Relaxed point defects in BaCu10P4 (C2/m)

Each is one defect in a periodic cell, named by the atoms that it adds and removes. Nearby atoms may have rearranged, and its site needn't be the most stable one. Unless it was free, the lattice is the bulk crystal's, which may come from another functional.

One interstitial O atom (Ba6Cu60OP24), relaxed in PBEsol with the lattice free:
91
Lattice="0 11.4122 0 -11.5905 17.1183 0.0111 -12.1938 17.1183 9.4986" pbc="T T T"
P -8.796 15.197 0.072
P -8.796 19.013 0.072
P -8.828 22.811 0.107
Cu -1.301 11.399 0.387
Cu -1.388 3.814 0.499
Cu -1.388 7.572 0.499
Cu -3.954 7.569 0.581
Cu -6.455 11.399 0.646
Cu -3.954 15.229 0.581
Cu -3.884 11.399 0.651
Cu -6.476 15.189 0.687
Cu -6.476 19.021 0.687
Cu -10.918 19.006 1.122
Cu -10.95 22.811 1.127
Cu -10.918 26.616 1.122
Cu -5.128 9.515 1.83
Cu -5.128 13.283 1.83
Cu -5.118 17.105 1.906
Cu -14.152 22.811 2.023
Cu -13.667 26.76 2.145
Cu -13.667 30.275 2.145
P -11.591 17.105 2.262
P -11.556 20.903 2.273
P -11.556 24.72 2.273
Ba -8.451 13.304 2.703
Ba -8.47 17.105 2.69
Ba -8.451 20.906 2.703
P -5.954 11.399 2.956
P -5.905 15.198 3.003
P -5.905 19.013 3.003
Cu -15.217 24.891 3.088
Cu -15.217 32.143 3.088
Cu -15.319 28.517 3.272
Cu -11.2 18.994 3.639
Cu -11.134 22.811 3.625
Cu -11.2 26.628 3.639
Cu -12.954 20.844 4.088
Cu -12.954 24.778 4.088
Cu -12.992 28.517 4.084
P -14.039 22.811 4.234
Cu -5.666 17.105 4.377
Cu -16.815 26.619 4.382
P -14.379 26.63 4.389
Cu -16.815 30.416 4.382
P -14.379 30.404 4.389
Cu -6.943 11.399 5.087
Cu -7.006 15.146 5.124
P -9.399 15.208 5.111
P -9.399 19.002 5.111
Cu -7.006 19.065 5.124
O -15.368 22.811 5.149
P -9.376 22.811 5.12
Cu -10.806 17.105 5.437
Cu -10.751 20.881 5.437
Cu -10.751 24.742 5.437
Cu -12.397 22.811 5.844
Cu -12.559 18.981 5.863
Cu -12.559 26.641 5.863
Cu -8.456 13.299 6.233
Cu -8.456 20.912 6.233
Cu -8.54 17.105 6.255
P -17.825 26.624 6.523
P -17.825 30.411 6.523
P -17.954 34.224 6.635
Ba -15.341 24.745 6.773
Ba -15.324 28.517 6.804
Ba -15.341 32.29 6.773
P -12.2 20.896 7.208
P -12.2 24.726 7.208
P -12.222 28.517 7.26
Cu -10.012 15.161 7.351
Cu -10.012 19.049 7.351
Cu -9.915 22.811 7.363
Cu -18.686 28.517 7.623
Cu -18.716 32.287 7.676
Cu -18.716 36.16 7.676
Cu -12.835 22.811 8.343
Cu -12.882 19.036 8.369
Cu -12.882 26.587 8.369
Cu -17.339 26.628 8.84
Cu -17.339 30.407 8.84
Cu -19.874 34.224 8.845
Cu -19.887 30.395 8.857
Cu -17.361 34.224 8.874
Cu -19.887 38.052 8.857
Cu -22.408 34.224 9.033
Cu -22.447 38.039 9.04
Cu -22.447 41.82 9.04
P -14.974 22.811 9.288
P -14.995 26.601 9.449
P -14.995 30.434 9.449
